Relaxed structures from a DFT study of Si substituting for Al at the coincidence interface of NiAl(110) with Si-terminated 3C-SiC(111)

They can include metastable forms and reference structures, such as a clean host or a free molecule. Learned potentials proposed many of the starting structures, and made any amorphous part.

A periodic cell (Al59C56Ni60Si57), relaxed in r2SCAN with the first 48 atoms held:
232
Lattice="0 8.0993 0 -14.3177 0 0 -0.8607 0.5559 22.5271" pbc="T T T"
Ni -14.124 4.299 0.047
Ni -2.781 4.528 0.047
Al -9.763 6.338 0.011
Al -7.002 6.496 0.005
Ni -11.021 0.296 0.065
Ni -5.818 0.423 0.099
Ni -11.247 4.211 0.06
Ni -5.642 4.622 0.052
Ni -8.423 0.362 0.175
Si -0.983 2.911 19.941
Si -4.018 3.498 19.939
Si -2.995 0.574 19.981
Si -6.059 1.154 20.046
Si -12.248 2.318 19.992
Si -7.07 4.089 19.998
Si -10.185 4.643 19.998
Si -13.252 5.197 19.985
Si -1.98 5.768 19.963
Si -5.034 6.35 19.972
Si -8.126 6.944 19.963
Si -11.228 7.547 19.997
Si -14.271 8.115 19.969
Si -9.154 1.729 20.083
C -5.705 2.917 20.533
C -12.92 6.954 20.512
C -13.958 1.771 20.632
C -2.678 2.324 20.575
C -11.867 4.051 20.627
C -14.94 4.632 20.563
C -3.672 5.217 20.558
C -6.752 5.821 20.614
C -9.829 6.373 20.64
C -1.64 7.537 20.566
C -7.776 0.564 20.729
C -10.888 1.192 20.685
C -8.787 3.513 20.653
C -4.682 8.102 20.661
Ni -14.864 0.825 22.399
Ni -3.714 1.017 22.411
Al -13.605 2.851 22.443
Al -10.721 2.905 22.385
Al -2.242 3.004 22.447
Ni -9.293 4.966 22.406
Al -13.447 6.874 22.447
Al -7.948 3.015 22.503
Al -5.167 3.062 22.468
Al -2.092 6.977 22.46
Al -5.022 7.127 22.519
Al -1.279 0.362 1.841
Al -12.691 0.314 1.909
Al -4.18 0.407 1.943
Ni -14.181 2.355 1.927
Ni -5.647 2.433 1.942
Ni -2.78 2.413 1.885
Ni -14.106 6.407 1.867
Ni -11.241 6.379 1.934
Ni -2.698 6.453 1.94
Ni -11.268 2.314 1.974
Ni -8.466 2.367 1.978
Al -12.703 4.36 1.982
Al -9.836 4.37 1.991
Al -7.044 4.426 1.998
Al -4.182 4.446 1.995
Al -1.284 4.407 1.961
Ni -8.419 6.44 2.032
Ni -5.598 6.49 2.03
Al -9.844 0.328 2.095
Al -7.037 0.381 2.111
Ni -2.705 0.325 3.898
Ni -14.169 0.356 3.885
Al -1.247 6.42 3.948
Ni -5.566 0.325 4.024
Ni -11.318 0.351 4.017
Al -12.741 2.351 3.978
Al -9.862 2.362 4.046
Al -4.155 2.369 3.994
Al -1.311 2.356 3.951
Ni -14.161 4.372 3.978
Ni -11.297 4.362 3.997
Ni -8.442 4.386 4.021
Ni -5.591 4.411 4.008
Ni -2.713 4.403 3.99
Al -12.726 6.408 3.982
Al -4.131 6.421 3.998
Ni -8.443 0.333 4.113
Al -7.005 2.375 4.053
Al -9.883 6.397 4.053
Al -7.02 6.407 4.066
Al -1.271 0.318 5.939
Al -12.776 0.32 5.997
Al -4.105 0.317 5.983
Ni -11.329 2.346 6.034
Ni -14.195 2.358 5.988
Ni -2.713 2.356 6.047
Al -12.739 4.379 6.014
Al -4.154 4.351 6.01
Al -1.281 4.363 5.982
Ni -14.171 6.375 6.026
Ni -5.563 6.388 6.042
Ni -2.68 6.369 6
Al -9.898 0.321 6.065
Al -6.977 0.319 6.068
Ni -8.43 2.323 6.094
Ni -5.547 2.321 6.089
Al -9.877 4.375 6.059
Al -7.001 4.353 6.076
Ni -11.332 6.408 6.08
Ni -8.445 6.409 6.101
Ni -2.666 0.219 7.958
Ni -8.415 0.311 8.048
Ni -5.49 0.254 8.035
Ni -14.217 0.351 8.012
Ni -11.357 0.364 8.035
Al -12.807 2.355 8.023
Ni -14.215 4.343 8.002
Ni -2.713 4.37 8.005
Al -4.092 6.36 8.002
Al -9.907 2.347 8.079
Al -6.97 2.314 8.135
Al -4.081 2.277 8.133
Al -1.328 2.319 8.069
Ni -8.455 4.348 8.112
Ni -5.499 4.316 8.14
Ni -11.356 4.366 8.075
Al -12.773 6.41 8.105
Al -9.904 6.398 8.113
Al -6.969 6.355 8.088
Al -1.236 6.374 8.069
Al -12.791 0.343 10.016
Al -1.317 0.288 10.03
Ni -11.494 2.356 10.037
Si -4.077 4.273 9.967
Al -1.307 4.327 10.025
Al -12.79 4.401 10.023
Ni -5.382 6.261 10.047
Al -4.068 8.32 10.037
Al -9.888 0.318 10.052
Al -6.936 0.258 10.057
Ni -8.544 2.245 10.084
Ni -14.297 2.39 10.089
Al -7.022 4.35 10.065
Al -9.913 4.384 10.059
Ni -2.653 6.223 10.073
Ni -8.38 6.471 10.076
Ni -5.478 2.223 10.203
Ni -11.334 6.533 10.182
Ni -14.15 6.431 10.306
Ni -2.762 2.283 10.772
Si -12.2 2.298 12.318
Si -2.057 5.797 12.344
Si -6.086 1.173 12.416
Si -9.138 1.746 12.37
Si -0.943 2.862 12.375
Si -13.299 5.241 12.424
Si -5.124 6.352 12.353
Si -8.166 6.901 12.383
Si -11.204 7.445 12.416
Si -14.267 8.013 12.422
Si -3.03 0.558 12.472
Si -4.092 3.471 12.457
Si -7.154 4.05 12.492
Si -10.206 4.637 12.489
C -7.792 0.567 13.038
C -10.85 1.131 13.013
C -13.911 1.695 13.004
C -2.683 2.322 13.034
C -11.925 4.043 13.047
C -0.679 4.622 13.023
C -3.74 5.212 13.037
C -4.738 8.09 13.046
C -5.769 2.897 13.092
C -8.843 3.463 13.11
C -6.792 5.793 13.095
C -9.84 6.358 13.126
C -12.899 6.931 13.121
C -1.668 7.508 13.062
Si -7.798 0.572 14.945
Si -10.86 1.147 14.929
Si -13.928 1.721 14.921
Si -11.904 4.041 14.949
Si -0.657 4.62 14.927
Si -3.724 5.206 14.935
Si -4.737 8.09 14.946
Si -2.69 2.315 14.95
Si -5.764 2.889 14.986
Si -8.832 3.462 14.988
Si -6.784 5.789 14.967
Si -9.84 6.362 14.988
Si -12.904 6.932 14.985
Si -1.665 7.509 14.951
C -1.321 1.16 15.544
C -2.351 4.056 15.548
C -12.561 0.583 15.572
C -4.388 1.733 15.57
C -7.461 2.308 15.606
C -10.534 2.885 15.59
C -13.604 3.464 15.551
C -5.414 4.636 15.581
C -8.477 5.208 15.605
C -11.541 5.778 15.598
C -14.615 6.358 15.567
C -3.368 6.943 15.562
C -6.432 7.53 15.582
C -9.495 8.112 15.59
Si -1.324 1.161 17.443
Si -13.597 3.474 17.448
Si -2.342 4.06 17.439
Si -12.569 0.584 17.465
Si -4.388 1.734 17.471
Si -7.452 2.311 17.508
Si -10.524 2.889 17.493
Si -5.406 4.635 17.466
Si -8.472 5.204 17.483
Si -11.543 5.779 17.482
Si -14.61 6.362 17.461
Si -3.359 6.946 17.456
Si -6.425 7.531 17.471
Si -9.498 8.115 17.482
C -3.021 0.587 18.08
C -6.087 1.154 18.126
C -12.233 2.322 18.102
C -0.981 2.902 18.054
C -4.033 3.483 18.052
C -7.105 4.063 18.102
C -10.17 4.632 18.11
C -13.241 5.203 18.077
C -1.992 5.797 18.062
C -5.06 6.383 18.082
C -8.129 6.959 18.093
C -11.191 7.535 18.102
C -14.274 8.121 18.069
C -9.155 1.742 18.159

A periodic cell (Al59C56Ni60Si57), relaxed in r2SCAN with the first 48 atoms held:
232
Lattice="0 8.0993 0 -14.3177 0 0 -0.8607 0.5559 22.5271" pbc="T T T"
Ni -14.124 4.299 0.047
Ni -2.781 4.528 0.047
Al -9.763 6.338 0.011
Al -7.002 6.496 0.005
Ni -11.021 0.296 0.065
Ni -5.818 0.423 0.099
Ni -11.247 4.211 0.06
Ni -5.642 4.622 0.052
Ni -8.423 0.362 0.175
Si -0.983 2.911 19.941
Si -4.018 3.498 19.939
Si -2.995 0.574 19.981
Si -6.059 1.154 20.046
Si -12.248 2.318 19.992
Si -7.07 4.089 19.998
Si -10.185 4.643 19.998
Si -13.252 5.197 19.985
Si -1.98 5.768 19.963
Si -5.034 6.35 19.972
Si -8.126 6.944 19.963
Si -11.228 7.547 19.997
Si -14.271 8.115 19.969
Si -9.154 1.729 20.083
C -5.705 2.917 20.533
C -12.92 6.954 20.512
C -13.958 1.771 20.632
C -2.678 2.324 20.575
C -11.867 4.051 20.627
C -14.94 4.632 20.563
C -3.672 5.217 20.558
C -6.752 5.821 20.614
C -9.829 6.373 20.64
C -1.64 7.537 20.566
C -7.776 0.564 20.729
C -10.888 1.192 20.685
C -8.787 3.513 20.653
C -4.682 8.102 20.661
Ni -14.864 0.825 22.399
Ni -3.714 1.017 22.411
Al -13.605 2.851 22.443
Al -10.721 2.905 22.385
Al -2.242 3.004 22.447
Ni -9.293 4.966 22.406
Al -13.447 6.874 22.447
Al -7.948 3.015 22.503
Al -5.167 3.062 22.468
Al -2.092 6.977 22.46
Al -5.022 7.127 22.519
Al -1.28 0.37 1.843
Al -12.692 0.323 1.909
Al -4.177 0.415 1.945
Ni -14.183 2.363 1.928
Ni -5.642 2.444 1.941
Ni -2.778 2.419 1.888
Ni -14.107 6.415 1.865
Ni -11.239 6.388 1.929
Ni -2.697 6.462 1.938
Ni -11.269 2.323 1.976
Ni -8.463 2.376 1.977
Al -12.703 4.369 1.978
Al -9.834 4.379 1.986
Al -7.04 4.435 1.995
Al -1.285 4.415 1.961
Al -4.177 4.454 1.995
Ni -8.416 6.449 2.03
Ni -5.594 6.497 2.027
Al -9.843 0.339 2.094
Al -7.032 0.392 2.11
Ni -2.702 0.342 3.906
Ni -14.169 0.377 3.887
Al -1.244 6.442 3.948
Ni -5.56 0.343 4.027
Ni -11.319 0.376 4.016
Al -12.742 2.373 3.977
Al -9.858 2.383 4.041
Al -4.151 2.388 4.002
Al -1.311 2.376 3.955
Ni -14.159 4.393 3.974
Ni -11.295 4.385 3.986
Ni -8.437 4.409 4.006
Ni -5.584 4.431 4.001
Ni -2.711 4.426 3.993
Al -12.726 6.43 3.975
Al -9.881 6.42 4.042
Al -4.129 6.442 3.999
Ni -8.434 0.356 4.111
Al -6.998 2.396 4.051
Al -7.012 6.429 4.062
Al -1.268 0.353 5.945
Al -12.768 0.354 5.998
Al -9.897 0.355 6.049
Al -4.102 0.351 5.993
Ni -14.189 2.39 5.991
Ni -11.327 2.374 6.032
Al -12.734 4.41 6.007
Al -9.871 4.405 6.039
Al -4.152 4.386 6.013
Al -1.266 4.4 5.977
Ni -14.158 6.413 6.025
Ni -5.558 6.419 6.045
Ni -2.676 6.405 5.999
Al -6.97 0.353 6.071
Ni -8.418 2.349 6.089
Ni -5.547 2.355 6.098
Ni -2.707 2.394 6.062
Al -7.005 4.387 6.059
Ni -11.33 6.44 6.058
Ni -8.446 6.451 6.082
Ni -5.485 0.298 8.042
Ni -2.661 0.26 7.971
Ni -14.202 0.405 8.007
Al -12.79 2.397 8.026
Al -9.898 2.405 8.049
Ni -14.193 4.388 8.011
Ni -2.681 4.424 7.967
Al -4.089 6.389 8.025
Ni -11.323 0.408 8.053
Ni -8.441 0.358 8.057
Al -4.089 2.34 8.145
Al -1.325 2.369 8.078
Ni -11.343 4.392 8.055
Ni -8.446 4.389 8.097
Ni -5.548 4.371 8.092
Al -9.903 6.42 8.074
Al -6.986 6.407 8.075
Al -1.215 6.421 8.065
Al -12.751 6.455 8.104
Al -6.972 2.358 8.152
Si -9.868 0.351 9.935
Al -4.053 0.285 10.035
Al -1.286 0.341 10.033
Al -12.793 0.409 10.024
Ni -11.439 2.369 10.047
Al -12.752 4.448 10.021
Al -4.089 4.363 10.023
Al -1.301 4.378 10.025
Ni -5.448 6.394 10.024
Al -6.93 0.316 10.053
Ni -8.62 2.192 10.106
Ni -14.268 2.443 10.072
Al -9.9 4.445 10.052
Al -7.024 4.42 10.067
Ni -2.6 6.327 10.058
Ni -8.43 6.577 10.067
Ni -5.494 2.256 10.246
Ni -11.264 6.696 10.179
Ni -14.093 6.48 10.311
Ni -2.731 2.292 10.845
Si -12.203 2.292 12.324
Si -2.066 5.787 12.34
Si -5.131 6.339 12.333
Si -6.087 1.164 12.426
Si -9.154 1.729 12.387
Si -0.939 2.858 12.379
Si -13.303 5.238 12.427
Si -8.164 6.887 12.381
Si -11.21 7.449 12.423
Si -14.269 8.002 12.425
Si -3.027 0.54 12.482
Si -4.1 3.432 12.483
Si -7.153 4.031 12.492
Si -10.204 4.623 12.483
C -7.799 0.553 13.033
C -10.855 1.125 13.021
C -13.912 1.686 13.008
C -2.678 2.302 13.05
C -11.926 4.039 13.042
C -0.681 4.617 13.022
C -3.748 5.195 13.03
C -4.74 8.075 13.044
C -5.781 2.878 13.119
C -8.845 3.449 13.111
C -6.794 5.778 13.089
C -9.843 6.351 13.115
C -12.9 6.924 13.13
C -1.668 7.493 13.069
Si -7.803 0.564 14.945
Si -10.866 1.142 14.934
Si -13.929 1.713 14.924
Si -11.906 4.037 14.947
Si -0.659 4.616 14.926
Si -3.729 5.197 14.933
Si -4.739 8.08 14.945
Si -2.688 2.304 14.957
Si -5.77 2.878 14.999
Si -8.834 3.454 14.99
Si -6.785 5.779 14.962
Si -9.843 6.355 14.982
Si -12.906 6.926 14.989
Si -1.666 7.499 14.956
C -13.606 3.459 15.549
C -2.353 4.049 15.547
C -12.564 0.577 15.577
C -1.321 1.15 15.55
C -4.389 1.723 15.574
C -7.467 2.298 15.612
C -10.538 2.88 15.592
C -5.418 4.628 15.583
C -8.48 5.202 15.601
C -11.542 5.772 15.598
C -14.617 6.351 15.572
C -3.37 6.934 15.562
C -6.435 7.521 15.579
C -9.499 8.104 15.589
Si -1.324 1.156 17.446
Si -13.598 3.471 17.447
Si -2.344 4.056 17.439
Si -12.57 0.58 17.467
Si -4.389 1.729 17.473
Si -7.456 2.306 17.511
Si -10.526 2.886 17.494
Si -5.408 4.631 17.467
Si -8.473 5.2 17.481
Si -11.544 5.776 17.482
Si -14.611 6.358 17.464
Si -3.361 6.941 17.456
Si -6.426 7.527 17.47
Si -9.499 8.11 17.482
C -3.021 0.583 18.081
C -6.089 1.15 18.127
C -12.235 2.319 18.102
C -0.982 2.899 18.054
C -4.034 3.479 18.052
C -7.107 4.059 18.102
C -10.171 4.629 18.11
C -13.242 5.2 18.078
C -1.993 5.794 18.063
C -5.061 6.379 18.082
C -8.131 6.955 18.092
C -11.192 7.531 18.103
C -14.275 8.117 18.071
C -9.158 1.738 18.16

A periodic cell (Al59C56Ni60Si57), relaxed in r2SCAN with the first 48 atoms held:
232
Lattice="0 8.0993 0 -14.3177 0 0 -0.8607 0.5559 22.5271" pbc="T T T"
Ni -14.124 4.299 0.047
Ni -2.781 4.528 0.047
Al -9.763 6.338 0.011
Al -7.002 6.496 0.005
Ni -11.021 0.296 0.065
Ni -5.818 0.423 0.099
Ni -11.247 4.211 0.06
Ni -5.642 4.622 0.052
Ni -8.423 0.362 0.175
Si -0.983 2.911 19.941
Si -4.018 3.498 19.939
Si -2.995 0.574 19.981
Si -6.059 1.154 20.046
Si -12.248 2.318 19.992
Si -7.07 4.089 19.998
Si -10.185 4.643 19.998
Si -13.252 5.197 19.985
Si -1.98 5.768 19.963
Si -5.034 6.35 19.972
Si -8.126 6.944 19.963
Si -11.228 7.547 19.997
Si -14.271 8.115 19.969
Si -9.154 1.729 20.083
C -5.705 2.917 20.533
C -12.92 6.954 20.512
C -13.958 1.771 20.632
C -2.678 2.324 20.575
C -11.867 4.051 20.627
C -14.94 4.632 20.563
C -3.672 5.217 20.558
C -6.752 5.821 20.614
C -9.829 6.373 20.64
C -1.64 7.537 20.566
C -7.776 0.564 20.729
C -10.888 1.192 20.685
C -8.787 3.513 20.653
C -4.682 8.102 20.661
Ni -14.864 0.825 22.399
Ni -3.714 1.017 22.411
Al -13.605 2.851 22.443
Al -10.721 2.905 22.385
Al -2.242 3.004 22.447
Ni -9.293 4.966 22.406
Al -13.447 6.874 22.447
Al -7.948 3.015 22.503
Al -5.167 3.062 22.468
Al -2.092 6.977 22.46
Al -5.022 7.127 22.519
Al -1.278 0.37 1.842
Al -12.694 0.325 1.912
Al -4.18 0.415 1.941
Ni -14.182 2.366 1.929
Ni -5.646 2.445 1.937
Ni -2.779 2.42 1.882
Ni -14.106 6.417 1.867
Ni -11.241 6.391 1.933
Ni -2.697 6.463 1.943
Ni -11.271 2.324 1.977
Ni -8.468 2.38 1.976
Al -12.703 4.372 1.982
Al -9.837 4.383 1.993
Al -7.047 4.438 1.995
Al -1.284 4.419 1.961
Al -4.179 4.459 1.991
Ni -8.419 6.453 2.037
Ni -5.6 6.499 2.034
Al -9.844 0.342 2.096
Al -7.038 0.394 2.11
Ni -14.176 0.381 3.893
Ni -2.705 0.351 3.893
Ni -11.32 0.381 4.019
Ni -5.566 0.35 4.019
Al -12.745 2.379 3.982
Al -9.858 2.39 4.048
Al -7.007 2.402 4.049
Al -4.156 2.395 3.987
Al -1.314 2.383 3.952
Ni -14.165 4.402 3.976
Ni -11.298 4.389 3.998
Ni -8.439 4.42 4.021
Ni -5.591 4.438 3.991
Ni -2.715 4.433 3.983
Al -12.728 6.436 3.981
Al -4.131 6.45 4.003
Al -1.257 6.448 3.959
Ni -8.437 0.358 4.115
Al -9.885 6.426 4.051
Al -7.008 6.437 4.079
Al -1.285 0.359 5.947
Al -12.778 0.366 5.997
Al -4.105 0.377 5.971
Ni -14.206 2.4 5.991
Ni -11.326 2.389 6.036
Ni -2.718 2.408 6.048
Al -12.741 4.421 6.013
Al -4.157 4.383 5.985
Al -1.282 4.414 5.975
Ni -14.169 6.423 6.023
Al -9.897 0.367 6.061
Al -6.966 0.357 6.073
Ni -8.418 2.361 6.102
Ni -5.552 2.366 6.082
Al -9.876 4.414 6.058
Al -7.003 4.399 6.064
Ni -5.516 6.428 6.101
Ni -2.724 6.413 6.056
Ni -11.332 6.453 6.076
Ni -8.455 6.454 6.089
Ni -5.443 0.246 8.04
Ni -2.709 0.212 7.972
Ni -14.219 0.42 8.006
Ni -11.353 0.419 8.029
Ni -8.422 0.366 8.04
Al -12.805 2.41 8.019
Ni -14.22 4.391 8.001
Ni -2.731 4.48 7.965
Si -4.084 6.396 8.02
Al -4.105 2.343 8.134
Al -9.897 2.402 8.087
Al -6.948 2.37 8.141
Al -1.357 2.377 8.067
Ni -11.354 4.417 8.077
Ni -8.444 4.4 8.11
Ni -5.495 4.44 8.066
Al -9.907 6.449 8.105
Al -7.001 6.417 8.073
Al -1.206 6.431 8.065
Al -12.769 6.464 8.1
Al -6.95 0.316 10.046
Al -12.786 0.404 10.012
Al -9.886 0.38 10.05
Al -1.306 0.356 10.023
Ni -11.491 2.408 10.037
Al -4.092 4.34 10.032
Al -1.325 4.384 10.016
Al -12.796 4.458 10.018
Ni -2.647 6.332 10.008
Ni -5.389 6.395 9.973
Al -4.061 0.31 10.054
Ni -8.518 2.306 10.1
Ni -14.301 2.449 10.057
Al -9.903 4.445 10.059
Al -6.988 4.432 10.053
Ni -8.392 6.525 10.061
Ni -11.33 6.59 10.166
Ni -5.509 2.257 10.259
Ni -14.141 6.507 10.31
Ni -2.735 2.298 10.86
Si -12.197 2.293 12.318
Si -2.063 5.788 12.33
Si -5.126 6.339 12.317
Si -6.088 1.161 12.428
Si -9.136 1.735 12.379
Si -0.934 2.859 12.373
Si -13.296 5.237 12.426
Si -8.169 6.89 12.373
Si -11.204 7.44 12.412
Si -14.266 7.999 12.416
Si -3.026 0.544 12.489
Si -4.099 3.432 12.492
Si -7.151 4.026 12.489
Si -10.204 4.625 12.489
C -7.793 0.552 13.041
C -10.849 1.124 13.015
C -13.909 1.685 13
C -11.923 4.036 13.048
C -0.679 4.618 13.017
C -3.745 5.197 13.023
C -4.738 8.073 13.04
C -2.675 2.304 13.052
C -5.779 2.876 13.12
C -8.841 3.452 13.111
C -6.789 5.778 13.075
C -9.84 6.349 13.122
C -12.896 6.925 13.123
C -1.668 7.492 13.062
Si -7.799 0.563 14.946
Si -10.86 1.14 14.93
Si -13.926 1.712 14.919
Si -11.903 4.035 14.948
Si -0.657 4.615 14.923
Si -3.726 5.197 14.929
Si -4.737 8.078 14.943
Si -2.685 2.304 14.958
Si -5.769 2.877 15
Si -8.831 3.454 14.99
Si -6.782 5.779 14.955
Si -9.84 6.354 14.985
Si -12.903 6.925 14.985
Si -1.664 7.498 14.952
C -1.318 1.149 15.547
C -13.606 3.458 15.547
C -2.352 4.049 15.545
C -12.56 0.576 15.573
C -4.387 1.721 15.572
C -7.465 2.298 15.614
C -10.535 2.879 15.591
C -5.415 4.628 15.58
C -8.475 5.201 15.6
C -11.541 5.772 15.598
C -14.614 6.351 15.568
C -3.368 6.933 15.56
C -6.432 7.519 15.578
C -9.496 8.104 15.591
Si -1.322 1.155 17.444
Si -13.598 3.47 17.446
Si -2.343 4.056 17.438
Si -12.569 0.58 17.465
Si -4.388 1.728 17.472
Si -7.454 2.305 17.512
Si -10.524 2.885 17.494
Si -5.406 4.631 17.466
Si -8.471 5.2 17.48
Si -11.543 5.775 17.482
Si -14.609 6.358 17.461
Si -3.359 6.94 17.455
Si -6.425 7.525 17.469
Si -9.498 8.11 17.483
C -3.02 0.582 18.08
C -6.087 1.149 18.126
C -12.234 2.319 18.101
C -0.981 2.898 18.053
C -4.033 3.479 18.051
C -7.105 4.059 18.102
C -10.169 4.629 18.109
C -13.241 5.199 18.077
C -1.991 5.793 18.062
C -5.06 6.379 18.082
C -8.129 6.955 18.092
C -11.191 7.531 18.103
C -14.273 8.117 18.07
C -9.157 1.738 18.161

A slab (Al59C56Ni60Si57, net moment 1.9 μB), relaxed in r2SCAN with the first 48 atoms held:
232
Lattice="0 8.0993 0 -14.3177 0 0 0 0 33.24" pbc="T T F"
Si -14.271 0.016 14.029
Si -2.995 0.574 14.04
Si -0.983 2.911 14
Si -4.018 3.498 13.998
Si -13.252 5.197 14.044
Si -1.98 5.768 14.022
Si -5.034 6.35 14.031
Si -8.126 6.944 14.022
Si -6.059 1.154 14.105
Si -9.154 1.729 14.142
Si -12.248 2.318 14.051
Si -7.07 4.089 14.058
Si -10.185 4.643 14.057
Si -11.228 7.547 14.056
C -2.678 2.324 14.635
C -5.705 2.917 14.592
C -0.622 4.632 14.622
C -3.672 5.217 14.618
C -12.92 6.954 14.571
C -1.64 7.537 14.625
C -4.682 0.003 14.721
C -10.888 1.192 14.744
C -13.958 1.771 14.692
C -8.787 3.513 14.713
C -11.867 4.051 14.686
C -6.752 5.821 14.674
C -9.829 6.373 14.699
C -7.776 0.564 14.789
Al -10.721 2.905 16.445
Ni -0.546 0.825 16.458
Ni -3.714 1.017 16.47
Al -13.605 2.851 16.503
Al -2.242 3.004 16.506
Al -5.167 3.062 16.527
Ni -9.293 4.966 16.465
Al -13.447 6.874 16.506
Al -2.092 6.977 16.52
Al -7.948 3.015 16.563
Ni -12.108 4.766 16.646
Ni -0.666 4.854 16.634
Ni -3.642 5.084 16.633
Ni -6.503 5.178 16.638
Al -10.624 6.894 16.598
Al -7.863 7.052 16.592
Al -5.022 7.127 16.579
Ni -11.882 0.852 16.651
Ni -6.678 0.978 16.685
Ni -9.283 0.918 16.761
Si -3.041 0.544 6.502
Si -6.114 1.131 6.514
Si -9.178 1.706 6.527
Si -12.237 2.282 6.518
Si -0.994 2.859 6.505
Si -4.072 3.437 6.508
Si -7.138 4.016 6.524
Si -10.189 4.599 6.529
Si -13.256 5.173 6.512
Si -2.015 5.748 6.5
Si -5.09 6.333 6.505
Si -8.151 6.918 6.52
Si -11.214 7.49 6.52
Si -14.284 8.065 6.506
C -7.808 0.56 7.126
C -10.873 1.133 7.127
C -13.941 1.711 7.104
C -2.697 2.289 7.098
C -5.767 2.871 7.121
C -8.83 3.446 7.137
C -11.888 4.026 7.121
C -0.642 4.604 7.099
C -3.718 5.184 7.096
C -6.787 5.763 7.113
C -9.846 6.345 7.125
C -12.914 6.919 7.111
C -1.67 7.493 7.096
C -4.743 8.077 7.102
Si -7.803 0.567 9.029
Si -10.869 1.142 9.028
Si -13.94 1.717 9.008
Si -2.695 2.296 9.002
Si -5.763 2.876 9.024
Si -8.824 3.453 9.039
Si -11.887 4.032 9.026
Si -0.64 4.612 9.002
Si -3.713 5.192 9.001
Si -6.781 5.771 9.016
Si -9.844 6.352 9.028
Si -12.912 6.925 9.014
Si -1.666 7.501 9.001
Si -4.737 8.083 9.007
C -12.57 0.569 9.635
C -1.327 1.146 9.613
C -4.396 1.723 9.628
C -13.591 3.458 9.622
C -2.342 4.042 9.605
C -5.413 4.624 9.626
C -8.478 5.201 9.643
C -11.542 5.779 9.639
C -0.294 6.355 9.62
C -3.367 6.934 9.616
C -6.435 7.514 9.634
C -7.459 2.304 9.662
C -10.522 2.88 9.66
C -9.5 8.096 9.651
Si -9.499 0.006 11.547
Si -12.573 0.575 11.53
Si -1.327 1.154 11.507
Si -4.392 1.73 11.529
Si -13.593 3.47 11.516
Si -2.339 4.053 11.497
Si -5.405 4.628 11.521
Si -8.472 5.2 11.537
Si -11.544 5.78 11.538
Si -0.29 6.361 11.52
Si -3.358 6.942 11.515
Si -6.424 7.523 11.53
Si -7.451 2.308 11.568
Si -10.519 2.886 11.562
C -14.276 0.018 12.13
C -3.024 0.584 12.138
C -0.978 2.897 12.112
C -4.032 3.479 12.106
C -13.238 5.202 12.133
C -1.99 5.793 12.117
C -5.059 6.376 12.136
C -8.129 6.953 12.148
C -6.089 1.149 12.181
C -9.153 1.736 12.216
C -12.23 2.316 12.159
C -7.105 4.06 12.155
C -10.169 4.632 12.162
C -11.192 7.53 12.16
Al -2.14 0.928 18.431
Al -13.553 0.882 18.5
Al -5.043 0.973 18.535
Ni -0.724 2.916 18.514
Ni -6.507 3.006 18.52
Ni -3.639 2.978 18.472
Al -2.143 4.975 18.546
Ni -12.102 6.945 18.514
Ni -3.56 7.026 18.528
Ni -0.649 6.974 18.45
Ni -12.133 2.877 18.555
Ni -9.331 2.94 18.553
Al -13.566 4.925 18.566
Al -10.7 4.938 18.574
Al -7.904 4.996 18.582
Al -5.039 5.018 18.579
Ni -9.277 7.006 18.617
Ni -6.457 7.058 18.616
Al -10.704 0.899 18.68
Al -7.896 0.952 18.7
Ni -3.562 0.918 20.498
Ni -0.713 0.935 20.487
Al -2.153 2.942 20.538
Al -2.122 7.006 20.54
Ni -12.179 0.935 20.609
Ni -6.425 0.91 20.627
Al -13.601 2.939 20.568
Al -10.735 2.949 20.62
Al -5.016 2.95 20.566
Al -7.875 2.959 20.618
Ni -12.166 4.965 20.58
Ni -9.306 4.978 20.593
Ni -6.44 4.984 20.59
Ni -3.57 4.972 20.574
Ni -0.707 4.971 20.567
Al -13.589 6.998 20.556
Al -10.741 6.989 20.626
Al -4.99 7.007 20.594
Ni -9.306 0.92 20.706
Al -7.87 6.997 20.652
Al -2.138 0.923 22.547
Al -13.625 0.924 22.59
Al -4.974 0.924 22.599
Ni -12.189 2.95 22.643
Ni -6.416 2.939 22.631
Ni -3.565 2.957 22.592
Ni -0.714 2.957 22.604
Al -13.602 4.977 22.601
Al -10.74 4.975 22.619
Al -7.869 4.97 22.622
Al -4.997 4.969 22.606
Al -2.138 4.973 22.582
Ni -12.191 7.009 22.636
Ni -3.561 6.987 22.611
Ni -0.713 6.99 22.589
Al -10.762 0.925 22.653
Al -7.846 0.924 22.658
Ni -9.305 2.935 22.655
Ni -9.307 7.011 22.672
Ni -6.413 6.995 22.66
Ni -12.208 0.926 24.638
Ni -9.305 0.922 24.649
Ni -6.396 0.92 24.641
Ni -3.546 0.923 24.605
Ni -0.733 0.926 24.603
Al -2.144 2.941 24.595
Al -4.981 2.95 24.646
Ni -12.181 4.968 24.619
Ni -9.304 4.974 24.623
Ni -6.423 4.98 24.619
Ni -3.544 4.977 24.63
Ni -0.734 4.967 24.631
Al -13.621 6.996 24.647
Al -2.134 7.005 24.598
Al -13.622 2.948 24.654
Al -10.747 2.948 24.662
Al -7.854 2.949 24.657
Al -10.754 6.997 24.663
Al -7.858 6.998 24.671
Al -4.975 6.998 24.66
Ni -12.194 2.944 26.565
Ni -9.299 2.943 26.559
Ni -6.408 2.949 26.56
Ni -3.506 3.01 26.556
Ni -0.785 3.009 26.561
Si -2.14 4.974 26.61
Ni -3.495 6.938 26.564
Ni -0.774 6.938 26.559
Ni -12.198 6.999 26.566
Ni -9.309 7.004 26.566
Ni -6.407 7.003 26.57
Al -13.644 0.925 26.738
Al -10.753 0.925 26.747
Al -7.852 0.924 26.745
Al -4.957 0.925 26.737
Al -2.14 0.925 26.736
Al -13.594 4.972 26.735
Al -10.739 4.972 26.742
Al -7.866 4.974 26.741
Al -5.007 4.974 26.734
